Relaxed structures from a DFT study of Cl at the coincidence interface of Cu(111) with Ta-terminated WC-type TaN(0001)

They can include metastable forms and reference structures, such as a clean host or a free molecule. Learned potentials proposed many of the starting structures, and made any amorphous part.

A periodic cell (ClCu84N27Ta36), relaxed in r2SCAN with the first 30 atoms held:
148
Lattice="7.5849 4.3791 0 -7.5849 4.3791 0 0 0 25.7241" pbc="T T T"
N 2.486 1.462 21.23
N -0.05 2.927 21.23
N 5.007 2.927 21.23
N -2.579 4.377 21.23
N 2.478 4.377 21.23
N 7.535 4.377 21.23
N -0.042 5.841 21.23
N 5.015 5.841 21.23
N 2.478 7.306 21.23
Ta -0.865 1.463 22.699
Ta -3.431 2.9 22.699
Ta 1.626 2.899 22.699
Ta -5.96 4.403 22.699
Ta -0.904 4.404 22.699
Ta 4.153 4.404 22.699
Ta -3.393 5.842 22.699
Ta 1.664 5.842 22.699
Ta -0.902 7.279 22.699
Cu -1.906 1.466 25.014
Cu 0.795 1.462 24.975
Cu -5.442 3.501 25.014
Cu -0.385 3.5 25.014
Cu 4.672 3.501 25.014
Cu -2.908 3.8 25.014
Cu 2.149 3.8 25.014
Cu -4.434 5.844 25.014
Cu -1.733 5.841 24.975
Cu 0.622 5.845 25.014
Cu 3.324 5.841 24.975
Cu -0.38 8.179 25.014
Cu -1.747 2.871 1.344
Cu 3.31 2.868 1.343
Cu -5.568 5.025 1.349
Cu 4.548 5.025 1.346
Cu 0.779 7.25 1.347
Cu -0.501 0.719 1.356
Cu -4.234 2.858 1.351
Cu 0.822 2.861 1.353
Cu -0.507 5.027 1.35
Cu -3.027 5.095 1.355
Cu 2.027 5.096 1.354
Cu -1.707 7.238 1.352
Cu -3.018 2.083 3.399
Cu -0.494 2.104 3.406
Cu 2.034 2.083 3.406
Cu -6.833 4.282 3.41
Cu -4.293 4.28 3.397
Cu -1.767 4.282 3.405
Cu 0.768 4.284 3.404
Cu 3.285 4.275 3.397
Cu 5.821 4.279 3.397
Cu -3.022 6.473 3.405
Cu -0.493 6.465 3.413
Cu 2.032 6.478 3.4
Cu -1.767 1.313 5.447
Cu -5.578 3.506 5.445
Cu -3.035 3.507 5.445
Cu 4.543 3.494 5.442
Cu 3.283 5.689 5.434
Cu 0.744 1.318 5.458
Cu -0.505 3.515 5.461
Cu 2.016 3.502 5.462
Cu -4.305 5.689 5.454
Cu -1.775 5.695 5.463
Cu 0.759 5.7 5.465
Cu -0.522 7.886 5.475
Cu -4.318 2.728 7.456
Cu -1.769 2.73 7.491
Cu 0.738 2.722 7.518
Cu 3.276 2.715 7.514
Cu -5.601 4.925 7.487
Cu -3.047 4.93 7.514
Cu -0.521 4.937 7.513
Cu 2.017 4.924 7.505
Cu 4.551 4.892 7.457
Cu -1.81 7.108 7.54
Cu 0.733 7.125 7.531
Cu -0.525 0.535 7.551
Cu -3.062 1.888 9.424
Cu -4.368 4.149 9.456
Cu -1.8 4.131 9.546
Cu 0.718 4.142 9.517
Cu 3.297 4.151 9.525
Cu -0.537 1.927 9.628
Cu 2.013 1.976 9.56
Cu 5.812 4.13 9.621
Cu -6.812 4.163 9.645
Cu 1.98 6.333 9.552
Cu -0.579 6.356 9.568
Cu -3.099 6.312 9.694
Cu -3.365 3.148 11.35
Cu 0.902 1.72 11.714
Cu -1.036 3.072 11.744
Cu 3.036 3.053 11.686
Cu -4.576 5.146 11.735
Cu 5.383 5.44 11.738
Cu 3.085 5.452 11.655
Cu -2.211 5.115 11.803
Cu 1.884 7.475 11.768
Cu -0.119 6.197 11.894
Cu -2.293 7.431 11.85
Cu -0.23 8.555 11.879
Cl 1.011 4.275 12.128
Ta -3.415 2.959 13.937
Ta -0.88 1.476 14.025
Ta -5.956 4.431 14.024
Ta 4.201 4.411 14.013
Ta -3.415 5.905 14.03
Ta 1.65 5.882 14.046
Ta 1.651 2.936 14.075
Ta -0.88 4.427 14.061
Ta -0.889 7.334 14.086
N -0.04 0.031 15.507
N -2.57 1.493 15.472
N 2.486 1.49 15.502
N -0.045 2.943 15.511
N -5.1 2.95 15.469
N 5.01 2.951 15.508
N -2.565 4.413 15.469
N 2.495 4.409 15.506
N -0.039 5.871 15.523
Ta -0.888 1.485 16.92
Ta -3.412 2.944 16.894
Ta 1.643 2.943 16.932
Ta -5.941 4.401 16.919
Ta -0.886 4.402 16.926
Ta 4.17 4.406 16.917
Ta -3.413 5.861 16.919
Ta 1.646 5.863 16.923
Ta -0.885 7.323 16.937
N 2.485 1.475 18.366
N -0.045 2.936 18.368
N 5.01 2.936 18.368
N -2.574 4.393 18.36
N 2.486 4.397 18.367
N 7.543 4.398 18.368
N -0.042 5.855 18.37
N 5.01 5.86 18.358
N 2.488 7.316 18.359
Ta -0.889 1.469 19.81
Ta -3.416 2.929 19.805
Ta 1.641 2.929 19.813
Ta -5.944 4.388 19.81
Ta -0.889 4.388 19.812
Ta 4.169 4.389 19.81
Ta -3.417 5.848 19.81
Ta 1.64 5.849 19.811
Ta -0.888 7.309 19.814

A slab (ClCu84N27Ta36), relaxed in r2SCAN with the first 30 atoms held:
148
Lattice="7.5849 4.3791 0 -7.5849 4.3791 0 0 0 36.35" pbc="T T F"
N 2.486 1.462 13.709
N -0.051 2.927 13.709
N 5.006 2.927 13.709
N -2.579 4.377 13.709
N 2.478 4.377 13.709
N 7.534 4.377 13.709
N -0.042 5.842 13.709
N 5.014 5.842 13.709
N 2.478 7.306 13.709
Ta -0.865 1.463 15.178
Ta -3.431 2.9 15.178
Ta 1.625 2.899 15.178
Ta -5.961 4.404 15.178
Ta -0.904 4.404 15.178
Ta 4.153 4.404 15.178
Ta -3.393 5.842 15.178
Ta 1.663 5.842 15.178
Ta -0.903 7.279 15.178
Cu -1.906 1.466 17.493
Cu 0.795 1.462 17.453
Cu -5.442 3.501 17.493
Cu -0.385 3.501 17.493
Cu 4.671 3.501 17.493
Cu -2.908 3.8 17.493
Cu 2.148 3.8 17.493
Cu -4.435 5.845 17.493
Cu -1.733 5.841 17.453
Cu 0.622 5.845 17.493
Cu 3.323 5.841 17.453
Cu -0.38 8.179 17.493
Cl 7.538 4.38 4.657
Ta -0.921 1.515 6.485
Ta -3.419 2.922 6.511
Ta 1.649 2.942 6.509
Ta -5.885 4.382 6.485
Ta -0.891 4.382 6.511
Ta 4.143 4.382 6.509
Ta -3.418 5.841 6.511
Ta 1.649 5.822 6.509
Ta -0.921 7.248 6.485
N 7.537 4.382 7.928
N 2.484 1.464 7.97
N -0.048 2.926 7.97
N 5.006 2.92 7.97
N -2.576 4.382 7.979
N 2.48 4.382 7.975
N -0.048 5.838 7.97
N 5.006 5.844 7.97
N 2.484 7.3 7.97
Ta -0.889 1.46 9.378
Ta -3.418 2.923 9.393
Ta 1.636 2.919 9.389
Ta -5.95 4.382 9.378
Ta -0.892 4.382 9.393
Ta 4.17 4.382 9.389
Ta -3.418 5.84 9.393
Ta 1.636 5.844 9.389
Ta -0.889 7.303 9.378
N 2.479 1.461 10.836
N -0.048 2.92 10.836
N 5.011 2.923 10.836
N -2.576 4.381 10.841
N 2.48 4.381 10.835
N 7.537 4.381 10.829
N -0.048 5.844 10.836
N 5.011 5.841 10.836
N 2.479 7.303 10.836
Ta -0.891 1.462 12.282
Ta -3.419 2.922 12.286
Ta 1.638 2.922 12.285
Ta -5.947 4.381 12.282
Ta -0.89 4.381 12.285
Ta 4.167 4.381 12.285
Ta -3.419 5.842 12.286
Ta 1.637 5.842 12.285
Ta -0.89 7.302 12.282
Cu -0.483 0.769 19.571
Cu -4.221 2.915 19.571
Cu -1.732 2.922 19.564
Cu 0.836 2.915 19.571
Cu 3.324 2.922 19.564
Cu -5.549 5.08 19.572
Cu -3.011 5.149 19.571
Cu -0.493 5.08 19.572
Cu 2.046 5.149 19.571
Cu 4.564 5.08 19.571
Cu -1.693 7.294 19.571
Cu 0.796 7.301 19.564
Cu -2.992 2.184 21.637
Cu -0.465 2.198 21.637
Cu 2.065 2.184 21.637
Cu -6.798 4.378 21.638
Cu -4.261 4.381 21.633
Cu -1.741 4.378 21.638
Cu 0.795 4.381 21.633
Cu 3.316 4.378 21.638
Cu 5.852 4.381 21.633
Cu -2.993 6.577 21.637
Cu -0.464 6.563 21.637
Cu 2.063 6.577 21.637
Cu -1.731 1.459 23.702
Cu 0.796 1.46 23.701
Cu -2.998 3.649 23.703
Cu 2.058 3.649 23.703
Cu -5.525 3.651 23.703
Cu -0.469 3.651 23.703
Cu 4.588 3.651 23.703
Cu -4.259 5.839 23.702
Cu -1.733 5.839 23.701
Cu 0.797 5.839 23.702
Cu 3.324 5.839 23.701
Cu -0.47 8.028 23.703
Cu -0.467 0.73 25.767
Cu -4.26 2.92 25.768
Cu -1.731 2.92 25.767
Cu 0.797 2.92 25.768
Cu 3.325 2.92 25.767
Cu -5.524 5.11 25.767
Cu -2.995 5.109 25.767
Cu -0.467 5.11 25.767
Cu 2.061 5.109 25.767
Cu 4.589 5.11 25.767
Cu -1.731 7.299 25.768
Cu 0.797 7.299 25.767
Cu -2.993 2.191 27.827
Cu -0.464 2.191 27.827
Cu 2.064 2.191 27.827
Cu -6.785 4.38 27.826
Cu -4.257 4.381 27.826
Cu -1.728 4.381 27.826
Cu 0.8 4.381 27.826
Cu 3.328 4.38 27.826
Cu 5.857 4.381 27.826
Cu -2.992 6.57 27.827
Cu -0.464 6.57 27.827
Cu 2.065 6.57 27.827
Cu -1.729 1.461 29.868
Cu 0.799 1.46 29.868
Cu -5.521 3.65 29.867
Cu -2.994 3.65 29.867
Cu -0.465 3.65 29.867
Cu 2.063 3.65 29.867
Cu 4.592 3.65 29.867
Cu -4.257 5.84 29.868
Cu -1.729 5.839 29.868
Cu 0.799 5.84 29.868
Cu 3.328 5.839 29.868
Cu -0.465 8.029 29.867

A slab (ClCu84N27Ta36), relaxed in r2SCAN with the first 30 atoms held:
148
Lattice="7.5849 4.3791 0 -7.5849 4.3791 0 0 0 36.35" pbc="T T F"
N 2.486 1.462 13.709
N -0.051 2.927 13.709
N 5.006 2.927 13.709
N -2.579 4.377 13.709
N 2.478 4.377 13.709
N 7.534 4.377 13.709
N -0.042 5.842 13.709
N 5.014 5.842 13.709
N 2.478 7.306 13.709
Ta -0.865 1.463 15.178
Ta -3.431 2.9 15.178
Ta 1.625 2.899 15.178
Ta -5.961 4.404 15.178
Ta -0.904 4.404 15.178
Ta 4.153 4.404 15.178
Ta -3.393 5.842 15.178
Ta 1.663 5.842 15.178
Ta -0.903 7.279 15.178
Cu -1.906 1.466 17.493
Cu 0.795 1.462 17.453
Cu -5.442 3.501 17.493
Cu -0.385 3.501 17.493
Cu 4.671 3.501 17.493
Cu -2.908 3.8 17.493
Cu 2.148 3.8 17.493
Cu -4.435 5.845 17.493
Cu -1.733 5.841 17.453
Cu 0.622 5.845 17.493
Cu 3.323 5.841 17.453
Cu -0.38 8.179 17.493
Cl -4.262 4.383 4.534
Ta -0.888 1.466 6.506
Ta -3.42 2.924 6.463
Ta 1.625 2.944 6.523
Ta -5.945 4.382 6.463
Ta -0.865 4.382 6.523
Ta 4.161 4.382 6.506
Ta -3.42 5.84 6.463
Ta 1.625 5.819 6.523
Ta -0.889 7.298 6.507
N 2.48 1.464 7.962
N -0.049 2.92 7.984
N 5.01 2.924 7.961
N -2.575 4.382 7.962
N 2.483 4.382 7.984
N 7.535 4.382 7.961
N -0.049 5.844 7.984
N 5.01 5.84 7.96
N 2.48 7.3 7.962
Ta -0.891 1.462 9.388
Ta -3.418 2.921 9.375
Ta 1.639 2.919 9.394
Ta -5.948 4.382 9.375
Ta -0.894 4.382 9.394
Ta 4.167 4.382 9.388
Ta -3.418 5.842 9.375
Ta 1.639 5.844 9.394
Ta -0.891 7.302 9.388
N 2.482 1.46 10.834
N -0.049 2.921 10.842
N 5.008 2.92 10.836
N -2.579 4.382 10.834
N 2.482 4.381 10.842
N 7.539 4.381 10.836
N -0.049 5.843 10.842
N 5.008 5.843 10.836
N 2.482 7.304 10.834
Ta -0.891 1.462 12.284
Ta -3.419 2.923 12.281
Ta 1.638 2.922 12.285
Ta -5.946 4.381 12.281
Ta -0.891 4.381 12.285
Ta 4.167 4.381 12.284
Ta -3.419 5.841 12.281
Ta 1.638 5.842 12.285
Ta -0.89 7.302 12.284
Cu -0.485 0.765 19.572
Cu -4.223 2.911 19.571
Cu -1.734 2.917 19.564
Cu 0.834 2.911 19.571
Cu 3.322 2.917 19.564
Cu -5.551 5.075 19.571
Cu -3.013 5.144 19.571
Cu -0.494 5.076 19.571
Cu 2.044 5.144 19.572
Cu 4.562 5.075 19.571
Cu -1.695 7.29 19.571
Cu 0.794 7.297 19.564
Cu -2.995 2.176 21.637
Cu -0.468 2.19 21.637
Cu 2.061 2.176 21.637
Cu -6.801 4.371 21.638
Cu -4.265 4.373 21.633
Cu -1.744 4.371 21.638
Cu 0.792 4.373 21.633
Cu 3.312 4.371 21.638
Cu 5.848 4.373 21.633
Cu -2.996 6.569 21.637
Cu -0.467 6.556 21.637
Cu 2.06 6.569 21.637
Cu -1.736 1.449 23.702
Cu 0.791 1.449 23.701
Cu -5.529 3.64 23.703
Cu -3.002 3.638 23.703
Cu -0.473 3.641 23.703
Cu 2.054 3.638 23.703
Cu 4.584 3.64 23.703
Cu -4.264 5.828 23.702
Cu -1.737 5.828 23.701
Cu 0.793 5.828 23.702
Cu 3.32 5.828 23.701
Cu -0.474 8.017 23.703
Cu -0.472 0.717 25.767
Cu -4.265 2.907 25.768
Cu -1.737 2.907 25.767
Cu 0.791 2.907 25.768
Cu 3.32 2.907 25.767
Cu -5.529 5.097 25.768
Cu -3.001 5.097 25.767
Cu -0.473 5.097 25.768
Cu 2.056 5.097 25.767
Cu 4.584 5.097 25.768
Cu -1.737 7.286 25.768
Cu 0.792 7.286 25.767
Cu -2.999 2.177 27.827
Cu -0.47 2.176 27.827
Cu 2.058 2.177 27.827
Cu -6.791 4.366 27.827
Cu -4.263 4.367 27.826
Cu -1.734 4.366 27.827
Cu 0.794 4.367 27.826
Cu 3.322 4.366 27.827
Cu 5.85 4.367 27.826
Cu -2.998 6.556 27.827
Cu -0.471 6.556 27.827
Cu 2.058 6.556 27.827
Cu -1.736 1.445 29.868
Cu 0.793 1.445 29.869
Cu -5.528 3.635 29.868
Cu -3 3.635 29.868
Cu -0.471 3.635 29.868
Cu 2.056 3.635 29.868
Cu 4.585 3.635 29.868
Cu -4.264 5.824 29.868
Cu -1.736 5.824 29.869
Cu 0.793 5.824 29.868
Cu 3.321 5.824 29.869
Cu -0.472 8.014 29.868

A slab (ClCu84N27Ta36), relaxed in r2SCAN with the first 30 atoms held:
148
Lattice="7.5849 4.3791 0 -7.5849 4.3791 0 0 0 36.35" pbc="T T F"
N 2.486 1.462 13.709
N -0.051 2.927 13.709
N 5.006 2.927 13.709
N -2.579 4.377 13.709
N 2.478 4.377 13.709
N 7.534 4.377 13.709
N -0.042 5.842 13.709
N 5.014 5.842 13.709
N 2.478 7.306 13.709
Ta -0.865 1.463 15.178
Ta -3.431 2.9 15.178
Ta 1.625 2.899 15.178
Ta -5.961 4.404 15.178
Ta -0.904 4.404 15.178
Ta 4.153 4.404 15.178
Ta -3.393 5.842 15.178
Ta 1.663 5.842 15.178
Ta -0.903 7.279 15.178
Cu -1.906 1.466 17.493
Cu 0.795 1.462 17.453
Cu -5.442 3.501 17.493
Cu -0.385 3.501 17.493
Cu 4.671 3.501 17.493
Cu -2.908 3.8 17.493
Cu 2.148 3.8 17.493
Cu -4.435 5.845 17.493
Cu -1.733 5.841 17.453
Cu 0.622 5.845 17.493
Cu 3.323 5.841 17.453
Cu -0.38 8.179 17.493
Ta -0.891 1.462 6.5
Ta -3.419 2.922 6.5
Ta 1.638 2.922 6.5
Ta -5.947 4.382 6.5
Ta -0.89 4.382 6.5
Ta 4.166 4.382 6.5
Ta -3.419 5.841 6.5
Ta 1.638 5.841 6.5
Ta -0.89 7.301 6.5
N 2.481 1.462 7.971
N -0.048 2.922 7.971
N 5.009 2.922 7.971
N -2.576 4.382 7.971
N 2.48 4.382 7.971
N 7.537 4.382 7.971
N -0.048 5.842 7.971
N 5.009 5.842 7.971
N 2.48 7.301 7.971
Ta -0.891 1.462 9.386
Ta -3.419 2.922 9.386
Ta 1.638 2.922 9.386
Ta -5.947 4.382 9.386
Ta -0.89 4.382 9.386
Ta 4.166 4.382 9.386
Ta -3.419 5.841 9.386
Ta 1.638 5.841 9.386
Ta -0.89 7.301 9.386
N 2.481 1.462 10.837
N -0.048 2.922 10.837
N 5.009 2.922 10.837
N -2.576 4.382 10.837
N 2.48 4.381 10.837
N 7.537 4.381 10.837
N -0.047 5.841 10.837
N 5.009 5.841 10.837
N 2.481 7.301 10.837
Ta -0.891 1.462 12.284
Ta -3.418 2.922 12.284
Ta 1.638 2.922 12.284
Ta -5.947 4.381 12.284
Ta -0.89 4.381 12.284
Ta 4.166 4.381 12.284
Ta -3.419 5.841 12.284
Ta 1.638 5.841 12.284
Ta -0.89 7.301 12.284
Cu -0.486 0.767 19.575
Cu -4.225 2.914 19.572
Cu -1.737 2.92 19.563
Cu 0.833 2.913 19.572
Cu 3.321 2.92 19.565
Cu -5.553 5.079 19.572
Cu -3.015 5.147 19.57
Cu -0.496 5.078 19.571
Cu 2.042 5.147 19.57
Cu 4.56 5.079 19.571
Cu -1.696 7.292 19.572
Cu 0.792 7.298 19.564
Cu -2.999 2.182 21.64
Cu -0.472 2.197 21.639
Cu 2.059 2.182 21.639
Cu -6.802 4.374 21.64
Cu -4.267 4.379 21.633
Cu -1.748 4.375 21.638
Cu 0.79 4.378 21.633
Cu 3.309 4.377 21.637
Cu 5.844 4.377 21.635
Cu -2.999 6.573 21.636
Cu -0.47 6.56 21.64
Cu 2.056 6.574 21.638
Cu -1.739 1.456 23.7
Cu 0.787 1.456 23.699
Cu -5.53 3.645 23.706
Cu -3.007 3.646 23.704
Cu 2.05 3.646 23.703
Cu 4.575 3.645 23.706
Cu -0.477 3.652 23.706
Cu -4.268 5.835 23.703
Cu -1.742 5.835 23.702
Cu 0.789 5.834 23.703
Cu 3.315 5.835 23.702
Cu -0.479 8.025 23.701
Cu -0.478 0.726 25.769
Cu -4.262 2.91 25.777
Cu -1.739 2.912 25.765
Cu 0.782 2.913 25.766
Cu 3.305 2.91 25.778
Cu -5.54 5.103 25.766
Cu -3.007 5.105 25.766
Cu -0.479 5.116 25.777
Cu 2.05 5.105 25.766
Cu 4.582 5.104 25.766
Cu -1.742 7.299 25.766
Cu 0.785 7.299 25.765
Cu -0.478 2.177 27.847
Cu 2.03 2.175 27.85
Cu -6.807 4.38 27.847
Cu -4.273 4.378 27.812
Cu -1.743 4.373 27.812
Cu 0.786 4.373 27.812
Cu 3.316 4.378 27.812
Cu 5.851 4.381 27.846
Cu -3.003 6.566 27.813
Cu 2.048 6.566 27.813
Cu -2.987 2.175 27.851
Cu -0.478 6.588 27.851
Cu -5.503 3.625 29.84
Cu 4.542 3.625 29.838
Cu -0.48 3.684 29.839
Cu -1.791 1.483 29.925
Cu 0.83 1.482 29.925
Cu -3.011 3.659 29.858
Cu 2.05 3.659 29.857
Cu -4.26 5.829 29.858
Cu -1.756 5.825 29.859
Cu 0.795 5.826 29.859
Cu 3.299 5.829 29.859
Cu -0.48 7.97 29.925
Cl -0.485 0.722 31.74

A slab (ClCu83N27Ta36), relaxed in r2SCAN with the first 30 atoms held:
147
Lattice="7.5849 4.3791 0 -7.5849 4.3791 0 0 0 36.35" pbc="T T F"
N 2.486 1.462 13.709
N -0.051 2.927 13.709
N 5.006 2.927 13.709
N -2.579 4.377 13.709
N 2.478 4.377 13.709
N 7.534 4.377 13.709
N -0.042 5.842 13.709
N 5.014 5.842 13.709
N 2.478 7.306 13.709
Ta -0.865 1.463 15.178
Ta -3.431 2.9 15.178
Ta 1.625 2.899 15.178
Ta -5.961 4.404 15.178
Ta -0.904 4.404 15.178
Ta 4.153 4.404 15.178
Ta -3.393 5.842 15.178
Ta 1.663 5.842 15.178
Ta -0.903 7.279 15.178
Cu -1.906 1.466 17.493
Cu 0.795 1.462 17.453
Cu -5.442 3.501 17.493
Cu -0.385 3.501 17.493
Cu 4.671 3.501 17.493
Cu -2.908 3.8 17.493
Cu 2.148 3.8 17.493
Cu -4.435 5.845 17.493
Cu -1.733 5.841 17.453
Cu 0.622 5.845 17.493
Cu 3.323 5.841 17.453
Cu -0.38 8.179 17.493
Cl 2.481 4.38 4.657
Ta -0.89 1.462 6.511
Ta -3.407 2.942 6.509
Ta 1.607 2.869 6.485
Ta -5.948 4.382 6.511
Ta -0.914 4.382 6.509
Ta 4.228 4.382 6.485
Ta -3.407 5.822 6.509
Ta 1.607 5.895 6.485
Ta -0.89 7.302 6.511
N 2.48 4.382 7.928
N 2.48 1.459 7.97
N -0.051 2.92 7.97
N 5.012 2.921 7.97
N -2.576 4.382 7.975
N 7.537 4.382 7.979
N -0.051 5.844 7.97
N 5.012 5.843 7.97
N 2.48 7.305 7.97
Ta -0.89 1.461 9.393
Ta -3.42 2.919 9.389
Ta 1.639 2.924 9.378
Ta -5.949 4.382 9.393
Ta -0.887 4.382 9.389
Ta 4.163 4.382 9.378
Ta -3.42 5.844 9.389
Ta 1.639 5.839 9.378
Ta -0.89 7.303 9.393
N 2.481 1.465 10.836
N -0.046 2.923 10.836
N 5.007 2.924 10.836
N -2.576 4.382 10.835
N 2.48 4.381 10.829
N 7.537 4.381 10.841
N -0.045 5.841 10.836
N 5.007 5.84 10.836
N 2.48 7.299 10.836
Ta -0.891 1.462 12.286
Ta -3.419 2.922 12.285
Ta 1.638 2.923 12.282
Ta -5.946 4.381 12.285
Ta -0.89 4.381 12.285
Ta 4.166 4.381 12.282
Ta -3.419 5.841 12.285
Ta 1.638 5.841 12.282
Ta -0.89 7.301 12.286
Cu -0.492 0.768 19.571
Cu -4.23 2.914 19.571
Cu -1.742 2.92 19.564
Cu 0.827 2.913 19.573
Cu 3.315 2.92 19.564
Cu -5.558 5.079 19.571
Cu -3.019 5.147 19.57
Cu -0.501 5.079 19.571
Cu 2.036 5.147 19.572
Cu 4.554 5.079 19.572
Cu -1.702 7.292 19.571
Cu 0.787 7.3 19.563
Cu -3.009 2.182 21.637
Cu -0.481 2.196 21.637
Cu 2.049 2.183 21.64
Cu -6.814 4.378 21.637
Cu -4.277 4.381 21.633
Cu -1.756 4.375 21.637
Cu 0.78 4.379 21.636
Cu 3.299 4.376 21.64
Cu 5.836 4.378 21.633
Cu -3.008 6.575 21.638
Cu -0.478 6.561 21.637
Cu 2.048 6.575 21.638
Cu -1.756 1.455 23.698
Cu 0.773 1.459 23.702
Cu -3.019 3.646 23.7
Cu -0.489 3.647 23.705
Cu 2.037 3.646 23.71
Cu 4.565 3.647 23.704
Cu -5.546 3.652 23.699
Cu -4.28 5.837 23.704
Cu -1.751 5.835 23.697
Cu 0.778 5.836 23.704
Cu 3.301 5.836 23.702
Cu -0.492 8.026 23.7
Cu -0.496 0.729 25.763
Cu -4.288 2.92 25.763
Cu -1.757 2.913 25.763
Cu 0.774 2.919 25.778
Cu 3.298 2.918 25.777
Cu -5.549 5.115 25.767
Cu -3.017 5.108 25.763
Cu -0.485 5.103 25.767
Cu 2.036 5.105 25.777
Cu 4.558 5.104 25.767
Cu -1.755 7.292 25.763
Cu 0.775 7.298 25.762
Cu -3.023 2.185 27.813
Cu -0.485 2.192 27.823
Cu -6.813 4.379 27.813
Cu -4.289 4.379 27.812
Cu -1.755 4.377 27.813
Cu 5.824 4.378 27.812
Cu -3.031 6.571 27.823
Cu -0.494 6.563 27.813
Cu 2.034 6.557 27.823
Cu 2.034 2.211 27.863
Cu 0.79 4.366 27.863
Cu 3.279 4.365 27.86
Cu 0.754 1.436 29.835
Cu -0.522 3.645 29.834
Cu 4.584 3.644 29.834
Cu -4.276 5.816 29.835
Cu 0.756 5.858 29.835
Cu 3.306 5.857 29.834
Cu -1.764 1.455 29.861
Cu -5.554 3.649 29.862
Cu -3.026 3.646 29.868
Cu -1.759 5.834 29.863
Cu -0.498 8.025 29.868

A slab (ClCu84N27Ta36), relaxed in r2SCAN with the first 30 atoms held:
148
Lattice="7.5849 4.3791 0 -7.5849 4.3791 0 0 0 36.35" pbc="T T F"
N 2.486 1.462 13.709
N -0.051 2.927 13.709
N 5.006 2.927 13.709
N -2.579 4.377 13.709
N 2.478 4.377 13.709
N 7.534 4.377 13.709
N -0.042 5.842 13.709
N 5.014 5.842 13.709
N 2.478 7.306 13.709
Ta -0.865 1.463 15.178
Ta -3.431 2.9 15.178
Ta 1.625 2.899 15.178
Ta -5.961 4.404 15.178
Ta -0.904 4.404 15.178
Ta 4.153 4.404 15.178
Ta -3.393 5.842 15.178
Ta 1.663 5.842 15.178
Ta -0.903 7.279 15.178
Cu -1.906 1.466 17.493
Cu 0.795 1.462 17.453
Cu -5.442 3.501 17.493
Cu -0.385 3.501 17.493
Cu 4.671 3.501 17.493
Cu -2.908 3.8 17.493
Cu 2.148 3.8 17.493
Cu -4.435 5.845 17.493
Cu -1.733 5.841 17.453
Cu 0.622 5.845 17.493
Cu 3.323 5.841 17.453
Cu -0.38 8.179 17.493
Ta -0.89 1.462 6.5
Ta -3.419 2.922 6.5
Ta 1.638 2.922 6.5
Ta -5.947 4.382 6.5
Ta -0.89 4.382 6.5
Ta 4.166 4.382 6.5
Ta -3.419 5.841 6.5
Ta 1.638 5.841 6.5
Ta -0.89 7.301 6.5
N 2.481 1.462 7.971
N -0.048 2.922 7.971
N 5.009 2.922 7.971
N -2.576 4.382 7.971
N 2.481 4.382 7.971
N 7.537 4.382 7.971
N -0.048 5.842 7.971
N 5.009 5.842 7.971
N 2.48 7.301 7.971
Ta -0.891 1.462 9.386
Ta -3.419 2.922 9.386
Ta 1.638 2.922 9.386
Ta -5.947 4.382 9.386
Ta -0.89 4.382 9.386
Ta 4.166 4.382 9.386
Ta -3.419 5.841 9.386
Ta 1.638 5.841 9.386
Ta -0.89 7.301 9.386
N 2.481 1.462 10.837
N -0.048 2.922 10.837
N 5.009 2.922 10.837
N -2.576 4.382 10.837
N 2.48 4.381 10.837
N 7.537 4.381 10.837
N -0.047 5.841 10.837
N 5.009 5.841 10.837
N 2.48 7.301 10.837
Ta -0.891 1.462 12.284
Ta -3.419 2.922 12.284
Ta 1.638 2.922 12.284
Ta -5.947 4.381 12.284
Ta -0.89 4.381 12.284
Ta 4.166 4.381 12.284
Ta -3.419 5.841 12.284
Ta 1.638 5.841 12.284
Ta -0.89 7.301 12.284
Cu -0.484 0.772 19.57
Cu -4.222 2.916 19.573
Cu -1.733 2.923 19.564
Cu 0.833 2.916 19.571
Cu 3.322 2.923 19.564
Cu -5.551 5.082 19.573
Cu -0.494 5.082 19.571
Cu 2.045 5.15 19.57
Cu 4.561 5.081 19.571
Cu -3.012 5.15 19.573
Cu -1.693 7.296 19.571
Cu 0.794 7.302 19.564
Cu -2.993 2.186 21.638
Cu -0.467 2.2 21.638
Cu 2.062 2.188 21.639
Cu -6.801 4.381 21.638
Cu -4.264 4.384 21.634
Cu -1.742 4.381 21.639
Cu 0.793 4.384 21.631
Cu 3.313 4.382 21.639
Cu 5.849 4.384 21.631
Cu -2.996 6.581 21.637
Cu -0.467 6.566 21.637
Cu 2.06 6.579 21.638
Cu -1.732 1.462 23.702
Cu 0.793 1.463 23.7
Cu -5.529 3.655 23.703
Cu -3.001 3.653 23.703
Cu -0.47 3.654 23.704
Cu 2.055 3.656 23.703
Cu 4.585 3.658 23.703
Cu -4.263 5.843 23.702
Cu -1.737 5.843 23.7
Cu 0.791 5.842 23.703
Cu 3.321 5.845 23.7
Cu -0.476 8.031 23.703
Cu -0.465 0.731 25.768
Cu -4.264 2.929 25.771
Cu -1.735 2.924 25.765
Cu 0.8 2.921 25.768
Cu 3.321 2.926 25.765
Cu -5.525 5.113 25.77
Cu -3.003 5.113 25.77
Cu -0.479 5.111 25.768
Cu 2.057 5.123 25.768
Cu 4.585 5.123 25.768
Cu -1.743 7.301 25.768
Cu 0.791 7.304 25.766
Cu -2.999 2.213 27.842
Cu -0.465 2.194 27.81
Cu 2.071 2.189 27.842
Cu -6.776 4.38 27.842
Cu -1.748 4.38 27.841
Cu 0.794 4.388 27.806
Cu 3.322 4.392 27.809
Cu 5.851 4.387 27.806
Cu -3.011 6.567 27.841
Cu -0.475 6.574 27.81
Cu 2.06 6.592 27.842
Cu -4.263 4.387 27.856
Cu 0.764 1.484 29.846
Cu 3.322 5.813 29.846
Cu -1.706 5.863 29.845
Cu -1.727 1.456 29.853
Cu -5.565 3.635 29.924
Cu -2.961 3.634 29.924
Cu -0.457 3.656 29.852
Cu 2.051 3.67 29.852
Cu 4.591 3.67 29.852
Cu 0.785 5.836 29.852
Cu -4.264 5.893 29.924
Cu -0.485 8.035 29.852
Cl -4.26 4.39 31.753
